Relaxed structures: R-3m Sb(0001) on F-43m CdSe(111)A

4 cells of Sb(0001) on 4 of CdSe(111)A, with [2-1-10] along [10-1]; the film is strained by −0.2% and −0.2% in the plane and +0.3% along its normal. The learned potential PET-MAD placed the film on the substrate, for up to three pairs of terminations. DFT then relaxed up to 6 Å on each side of the interface, with the rest of the substrate held and the rest of the film rigid, and the same atoms of each slab alone.

The interface (Cd28Sb32Se28), relaxed in r2SCAN+rVV10:
88
Lattice="8.6421 0 0 -4.3211 7.4843 0 0 0 51.84" pbc="T T F"
Cd 6.511 1.247 6.746
Se -2.156 6.238 7.559
Se -0.074 2.449 7.789
Se 4.425 2.437 7.77
Se 2.169 6.333 7.767
Cd 2.185 3.738 8.458
Cd -0.165 7.38 8.747
Cd -2.152 3.948 8.754
Cd -4.14 7.378 8.755
Se 2.161 3.742 11.173
Se -2.161 3.747 11.374
Se -4.319 7.482 11.373
Se -0.003 7.481 11.369
Cd 2.161 1.247 12.189
Cd 6.482 1.247 12.189
Cd 0 4.989 12.189
Cd 4.321 4.989 12.189
Se 2.161 1.247 14.835
Se 6.482 1.247 14.835
Se 0 4.989 14.835
Se 4.321 4.989 14.835
Cd 0 2.495 15.717
Cd 4.321 2.495 15.717
Cd -2.16 6.237 15.717
Cd 2.16 6.237 15.717
Se 0 2.495 18.363
Se 4.321 2.495 18.363
Se -2.16 6.237 18.363
Se 2.16 6.237 18.363
Cd 0 0 19.245
Cd 4.321 0 19.245
Cd -2.16 3.742 19.245
Cd 2.161 3.742 19.245
Se 0 0 21.892
Se 4.321 0 21.892
Se -2.16 3.742 21.892
Se 2.161 3.742 21.892
Cd 2.161 1.247 22.774
Cd 6.482 1.247 22.774
Cd 0 4.989 22.774
Cd 4.321 4.989 22.774
Se 2.148 1.243 25.405
Se 6.476 1.242 25.405
Se 4.31 4.99 25.405
Se -0.011 4.987 25.451
Cd 4.314 2.491 26.243
Cd -0.008 2.468 26.327
Cd -2.189 6.244 26.328
Cd 2.171 6.243 26.329
Se 4.309 2.491 28.908
Se -0.011 2.226 28.971
Se -2.411 6.368 28.971
Se 2.375 6.362 28.973
Cd -2.021 3.827 29.193
Cd 1.997 3.824 29.194
Cd -0.016 7.305 29.193
Sb 4.328 7.46 31.97
Sb 2.17 3.716 32.23
Sb 6.487 3.713 32.23
Sb 0.011 7.463 32.231
Sb 2.099 1.188 33.658
Sb 6.542 1.192 33.661
Sb -0.001 4.969 33.723
Sb 4.324 5.042 33.658
Sb -0.011 2.483 36.001
Sb 4.31 2.48 35.982
Sb -2.175 6.224 35.997
Sb 2.147 6.221 36.001
Sb 2.133 3.737 37.517
Sb 6.454 3.737 37.517
Sb -0.027 7.479 37.517
Sb 4.294 7.479 37.517
Sb 2.133 1.242 39.786
Sb 6.454 1.242 39.786
Sb -0.027 4.984 39.786
Sb 4.294 4.984 39.786
Sb -0.028 2.495 41.28
Sb 4.293 2.495 41.28
Sb -2.188 6.238 41.28
Sb 2.133 6.238 41.28
Sb 4.291 -0.001 43.605
Sb 8.612 -0.001 43.605
Sb 2.131 3.742 43.605
Sb 6.452 3.742 43.605
Sb 2.129 1.245 45.111
Sb 6.45 1.245 45.111
Sb -0.031 4.988 45.111
Sb 4.29 4.988 45.111

The strained slab of R-3m Sb(0001) alone (Sb32), relaxed in r2SCAN+rVV10:
32
Lattice="8.6421 0 0 -4.3211 7.4843 0 0 0 26.88" pbc="T T F"
Sb -2.135 3.707 6.957
Sb 2.186 3.707 6.956
Sb -4.296 7.449 6.954
Sb 0.025 7.449 6.961
Sb 2.176 1.218 8.481
Sb 6.501 1.217 8.482
Sb 0.018 4.958 8.482
Sb 4.338 4.96 8.481
Sb 0.011 2.466 10.793
Sb 4.332 2.466 10.791
Sb -2.15 6.209 10.791
Sb 2.171 6.208 10.792
Sb 2.159 3.721 12.31
Sb 6.48 3.721 12.31
Sb -0.002 7.463 12.31
Sb 4.319 7.463 12.31
Sb 2.159 1.226 14.578
Sb 6.48 1.226 14.578
Sb -0.002 4.968 14.578
Sb 4.319 4.968 14.578
Sb -0.003 2.48 16.072
Sb 4.319 2.48 16.072
Sb -2.163 6.222 16.072
Sb 2.158 6.222 16.072
Sb 2.156 3.726 18.398
Sb 6.477 3.726 18.398
Sb -0.005 7.468 18.398
Sb 4.316 7.468 18.398
Sb 2.155 1.229 19.903
Sb 6.476 1.229 19.903
Sb -0.006 4.972 19.903
Sb 4.315 4.972 19.903

The interface (Cd28Sb32Se28), relaxed in r2SCAN+rVV10:
88
Lattice="8.6421 0 0 -4.3211 7.4843 0 0 0 51.2" pbc="T T F"
Se 4.333 2.441 6.512
Se -2.095 6.274 6.517
Se 2.122 6.269 6.516
Cd 4.337 0.007 7.585
Cd 2.609 3.998 7.611
Cd 6.061 3.998 7.604
Cd 4.332 6.992 7.604
Se 0.007 0.017 10.195
Se 4.327 0.004 10.241
Se -2.147 3.741 10.197
Se 2.156 3.742 10.199
Cd 2.181 1.246 11.088
Cd 6.475 1.244 11.087
Cd 0.003 5.009 11.088
Cd 4.327 4.996 11.102
Se 2.161 1.247 13.737
Se 6.482 1.247 13.737
Se 0 4.989 13.737
Se 4.321 4.989 13.737
Cd 0 2.495 14.619
Cd 4.321 2.495 14.619
Cd -2.16 6.237 14.619
Cd 2.16 6.237 14.619
Se 0 2.495 17.265
Se 4.321 2.495 17.265
Se -2.16 6.237 17.265
Se 2.16 6.237 17.265
Cd 0 0 18.147
Cd 4.321 0 18.147
Cd -2.16 3.742 18.147
Cd 2.161 3.742 18.147
Se 0 0 20.793
Se 4.321 0 20.793
Se -2.16 3.742 20.793
Se 2.161 3.742 20.793
Cd 2.161 1.247 21.675
Cd 6.482 1.247 21.675
Cd 0 4.989 21.675
Cd 4.321 4.989 21.675
Se 2.161 1.247 24.321
Se 6.482 1.247 24.321
Se 0 4.989 24.321
Se 4.321 4.989 24.321
Cd 0.002 2.473 25.144
Cd -2.175 6.245 25.15
Cd 2.181 6.247 25.147
Cd 4.324 2.493 25.329
Se -0.049 2.379 27.767
Se -2.282 6.293 27.778
Se 2.216 6.311 27.772
Se 4.279 2.505 28.041
Cd -2.089 3.804 28.729
Cd 1.992 3.82 28.663
Cd -0.034 7.369 28.736
Cd 4.296 7.479 28.865
Se -0.048 4.99 30.257
Sb 8.541 0.025 31.838
Sb 2.071 3.757 31.843
Sb 4.228 0.122 31.89
Sb 6.297 3.707 31.893
Sb -0.091 2.519 33.339
Sb -2.245 6.25 33.325
Sb 2.064 6.251 33.337
Sb 4.228 2.513 33.593
Sb 2.095 1.245 35.685
Sb 6.388 1.265 35.66
Sb -0.067 4.992 35.704
Sb 4.258 4.992 35.684
Sb 2.106 3.737 37.213
Sb 6.427 3.737 37.213
Sb -0.054 7.479 37.213
Sb 4.267 7.479 37.213
Sb -0.054 2.489 39.481
Sb 4.267 2.489 39.481
Sb -2.215 6.231 39.481
Sb 2.106 6.231 39.481
Sb 2.111 1.245 40.975
Sb 6.432 1.245 40.975
Sb -0.049 4.988 40.975
Sb 4.272 4.988 40.975
Sb 2.109 3.741 43.301
Sb 6.43 3.741 43.301
Sb -0.052 7.483 43.301
Sb 4.27 7.483 43.301
Sb -0.053 2.494 44.806
Sb 4.268 2.494 44.806
Sb -2.214 6.236 44.806
Sb 2.107 6.236 44.806
